Relaxed surfaces of ZrAlRu2 (Fm-3m)

Miller indices refer to the conventional cell with roughly a = 6.2 Å. A slab's termination, or an adsorbate's site, needn't be the most stable one. Unless it was free, the lattice is the bulk crystal's, which may come from another functional.

A (310) slab (11 Al, 22 Ru and 11 Zr atoms), relaxed in r2SCAN:
44
Lattice="6.2555 0 0 0 9.8909 0 0 0 24.8909" pbc="T T F"
Zr 0 9.675 7.615
Ru 1.615 5.081 7.727
Ru 4.641 5.081 7.727
Al 3.128 9.755 7.708
Zr 3.128 3.06 8.379
Al 0 3.076 8.532
Ru 1.677 7.858 8.507
Ru 4.579 7.858 8.507
Ru 1.547 0.993 9.35
Ru 4.708 0.993 9.35
Zr 0 5.955 9.525
Al 3.128 5.897 9.601
Ru 1.582 3.926 10.44
Ru 4.673 3.926 10.44
Al 0 8.889 10.473
Zr 3.128 8.907 10.512
Zr 0 1.97 11.418
Al 3.128 1.984 11.422
Ru 1.554 6.936 11.497
Ru 4.702 6.936 11.497
Ru 1.561 0 12.445
Ru 4.694 0 12.445
Al 0 4.945 12.445
Zr 3.128 4.945 12.445
Ru 1.554 2.955 13.394
Ru 4.702 2.955 13.394
Zr 0 7.921 13.473
Al 3.128 7.907 13.469
Al 0 1.002 14.417
Zr 3.128 0.984 14.378
Ru 1.582 5.964 14.451
Ru 4.673 5.964 14.451
Al 3.128 3.994 15.29
Zr 0 3.936 15.366
Ru 1.547 8.898 15.541
Ru 4.708 8.898 15.541
Ru 1.677 2.032 16.384
Ru 4.579 2.032 16.384
Al 0 6.815 16.359
Zr 3.128 6.831 16.512
Al 3.128 0.136 17.183
Ru 1.615 4.81 17.164
Ru 4.641 4.81 17.164
Zr 0 0.216 17.276

A (211) slab (9 Al, 18 Ru and 9 Zr atoms), relaxed in r2SCAN:
36
Lattice="4.4233 0 0 0 10.8349 0 0 0 25.2152" pbc="T T F"
Zr 0 0.019 7.584
Ru 0 8.127 7.645
Ru 0 2.736 7.668
Al 0 5.376 7.688
Ru 2.212 4.414 8.696
Zr 2.212 7.204 8.747
Al 2.212 1.812 8.796
Ru 2.212 9.96 8.757
Ru 0 0.861 10.006
Zr 0 3.598 10.095
Ru 0 6.322 10.064
Al 0 8.999 10.081
Ru 2.212 2.695 11.343
Al 2.212 5.406 11.317
Ru 2.212 8.103 11.299
Zr 2.212 10.823 11.325
Al 0 1.806 12.608
Ru 0 4.52 12.622
Zr 0 7.223 12.608
Ru 0 9.927 12.593
Ru 2.212 0.917 13.872
Zr 2.212 3.624 13.89
Ru 2.212 6.343 13.917
Al 2.212 9.041 13.899
Zr 0 0.013 15.12
Al 0 5.448 15.134
Ru 0 2.751 15.209
Ru 0 8.125 15.152
Al 2.212 1.8 16.419
Ru 2.212 4.486 16.459
Zr 2.212 7.243 16.469
Ru 2.212 10.033 16.519
Ru 0 0.876 17.547
Al 0 9.07 17.527
Zr 0 3.593 17.631
Ru 0 6.319 17.57

A (531) slab (20 Al, 40 Ru and 20 Zr atoms), relaxed in r2SCAN:
80
Lattice="7.6614 0 0 2.5538 15.1086 0 0 0 25.5738" pbc="T T F"
Zr 0.116 0.101 7.66
Ru 2.581 1.022 7.922
Al 5.123 1.782 8.15
Ru 3.3 8.389 8.118
Al 6.46 9.329 8.207
Ru 7.621 2.578 8.391
Ru 9.028 10.017 8.494
Zr 3.876 11.069 8.521
Zr 2.583 3.575 8.576
Ru 5.22 4.229 8.859
Ru 6.414 11.748 8.884
Al 7.701 5.189 9.149
Al 8.95 12.639 9.137
Ru 2.5 6.23 9.35
Ru 3.798 13.608 9.35
Zr 6.39 14.439 9.52
Zr 5.153 6.88 9.55
Ru 6.398 0.17 9.798
Ru 7.719 7.739 9.777
Al 1.309 1.114 10.181
Ru 3.823 1.961 10.396
Al 2.539 8.681 10.368
Ru 5.055 9.495 10.381
Zr 6.402 2.809 10.698
Zr 7.654 10.356 10.714
Ru 1.311 3.686 10.916
Ru 2.59 11.243 10.918
Al 3.841 4.558 11.171
Al 5.12 12.09 11.211
Ru 6.381 5.413 11.448
Ru 7.658 12.965 11.444
Zr 1.276 6.249 11.746
Zr 2.554 13.808 11.744
Ru 3.861 7.106 11.965
Ru 5.128 14.672 11.953
Al 6.386 7.972 12.218
Al 5.089 0.422 12.251
Ru 7.66 1.297 12.527
Ru 8.929 8.847 12.563
Zr 2.547 2.156 12.767
Zr 3.837 9.715 12.806
Ru 5.117 3.024 13.011
Ru 6.386 10.574 13.047
Al 8.957 11.449 13.323
Al 7.66 3.899 13.356
Ru 2.523 4.765 13.608
Ru 3.81 12.307 13.621
Zr 5.108 5.622 13.828
Zr 6.384 13.172 13.83
Ru 7.665 6.458 14.126
Ru 8.942 14.015 14.13
Al 2.543 7.313 14.403
Al 3.819 14.889 14.363
Ru 3.794 0.628 14.656
Ru 5.074 8.185 14.657
Zr 6.392 1.515 14.86
Zr 7.644 9.062 14.876
Ru 1.33 2.376 15.193
Al 3.846 3.19 15.206
Ru 2.562 9.91 15.177
Al 5.075 10.757 15.393
Ru 6.327 4.132 15.796
Ru 7.648 11.701 15.776
Zr 1.232 4.991 16.024
Zr 2.548 12.541 16.053
Ru 3.885 5.641 16.224
Ru 5.14 13.372 16.224
Al 6.345 6.682 16.425
Al 7.65 14.341 16.437
Ru 7.632 0.123 16.69
Ru 8.826 7.642 16.715
Zr 3.802 8.296 16.998
Zr 2.508 0.802 17.052
Ru 5.018 1.854 17.08
Ru 6.425 9.293 17.183
Al 7.586 2.542 17.367
Al 8.923 10.089 17.424
Ru 3.084 3.482 17.456
Ru 3.804 10.849 17.652
Zr 6.268 11.77 17.914

A (531) slab (20 Al, 40 Ru and 20 Zr atoms), relaxed in r2SCAN:
80
Lattice="7.6614 0 0 2.5538 15.1086 0 0 0 25.5738" pbc="T T F"
Al 2.724 10.018 7.733
Ru 3.785 3.336 8.012
Ru 5.099 10.858 7.97
Zr 6.324 4.163 8.127
Zr 7.715 11.761 8.089
Ru 1.392 4.919 8.432
Ru 2.632 12.473 8.381
Al 3.837 5.832 8.656
Al 5.126 13.367 8.654
Ru 6.288 6.691 8.874
Ru 7.594 14.261 8.879
Zr 8.917 7.485 9.016
Zr 0.025 0.034 9.05
Ru 3.909 8.384 9.247
Ru 2.649 0.803 9.33
Al 5.1 1.755 9.643
Al 6.372 9.308 9.64
Ru 7.6 2.604 9.848
Ru 8.9 10.144 9.807
Zr 2.529 3.415 10.197
Zr 3.86 11.015 10.214
Ru 5.132 4.317 10.419
Ru 6.447 11.874 10.42
Al 7.66 5.203 10.672
Al 8.959 12.757 10.663
Ru 2.529 6.061 10.925
Ru 3.813 13.633 10.933
Zr 5.11 6.915 11.219
Zr 6.393 14.467 11.21
Ru 6.417 0.223 11.406
Ru 7.686 7.774 11.401
Al 1.279 1.066 11.705
Al 2.557 8.622 11.677
Ru 3.834 1.938 12.012
Ru 5.125 9.492 12.015
Zr 6.391 2.793 12.261
Zr 7.677 10.347 12.264
Ru 1.261 3.666 12.537
Ru 2.557 11.222 12.538
Al 3.817 4.529 12.789
Al 5.122 12.091 12.784
Ru 6.382 5.397 13.036
Ru 7.677 12.954 13.037
Zr 1.262 6.273 13.31
Zr 2.548 13.826 13.313
Ru 3.814 7.127 13.559
Ru 5.105 14.682 13.561
Al 5.105 0.445 13.869
Al 6.382 7.998 13.897
Ru 7.629 1.288 14.168
Ru 8.914 8.845 14.172
Zr 2.545 2.152 14.364
Zr 3.828 9.705 14.354
Ru 5.126 2.986 14.641
Ru 6.409 10.559 14.649
Al 7.64 3.862 14.911
Al 8.94 11.416 14.902
Ru 2.492 4.745 15.153
Ru 3.806 12.302 15.155
Zr 5.078 5.604 15.36
Zr 6.409 13.204 15.376
Ru 9 14.015 15.726
Ru 7.7 6.476 15.766
Al 2.567 7.312 15.934
Al 3.839 14.864 15.931
Ru 3.736 0.708 16.244
Ru 5.029 8.236 16.326
Zr 6.36 1.477 16.524
Zr 7.683 9.134 16.557
Ru 1.344 2.359 16.695
Ru 2.65 9.929 16.699
Al 3.813 3.253 16.919
Al 5.102 10.787 16.917
Ru 7.546 11.7 17.142
Ru 6.306 4.147 17.193
Zr 2.614 12.457 17.447
Zr 1.223 4.859 17.485
Ru 3.84 5.761 17.604
Ru 5.154 13.283 17.562
Al 6.215 6.601 17.841

A (531) slab (10 Al, 20 Ru and 10 Zr atoms), relaxed in r2SCAN with the first 16 atoms held:
40
Lattice="7.6614 0 0 -1.2769 7.5543 0 0 0 25.3094" pbc="T T F"
Al 1.277 6.691 10.672
Ru 1.277 1.511 10.936
Zr 0 3.885 11.201
Ru 6.385 6.259 11.465
Al 6.385 1.079 11.73
Ru 5.108 3.453 11.994
Zr 3.831 5.828 12.258
Ru 3.831 0.648 12.523
Al 2.554 3.022 12.787
Ru 1.277 5.396 13.051
Zr 1.277 0.216 13.316
Ru 0 2.59 13.58
Al 6.385 4.964 13.844
Ru 5.108 7.338 14.109
Zr 5.108 2.158 14.373
Ru 3.831 4.533 14.637
Al 5.024 1.008 7.726
Ru 3.77 3.214 7.964
Zr 2.469 5.627 8.078
Ru 2.628 0.503 8.37
Al 1.301 2.808 8.636
Ru 0.01 5.08 8.884
Zr -1.223 7.538 9.078
Ru 6.426 2.445 9.248
Al 5.093 4.726 9.64
Ru 3.85 7.08 9.814
Zr 3.837 1.964 10.204
Ru 2.548 4.366 10.412
Al 2.585 6.901 14.891
Ru 2.555 1.698 15.164
Zr 1.233 4.122 15.402
Ru -0.006 6.543 15.712
Al 0.017 1.303 15.931
Ru 6.341 3.562 16.248
Zr 5.107 6.019 16.502
Ru 5.093 0.909 16.702
Al 3.836 3.209 16.918
Ru 2.596 5.493 17.131
Zr 2.604 0.469 17.432
Ru 1.358 2.857 17.574
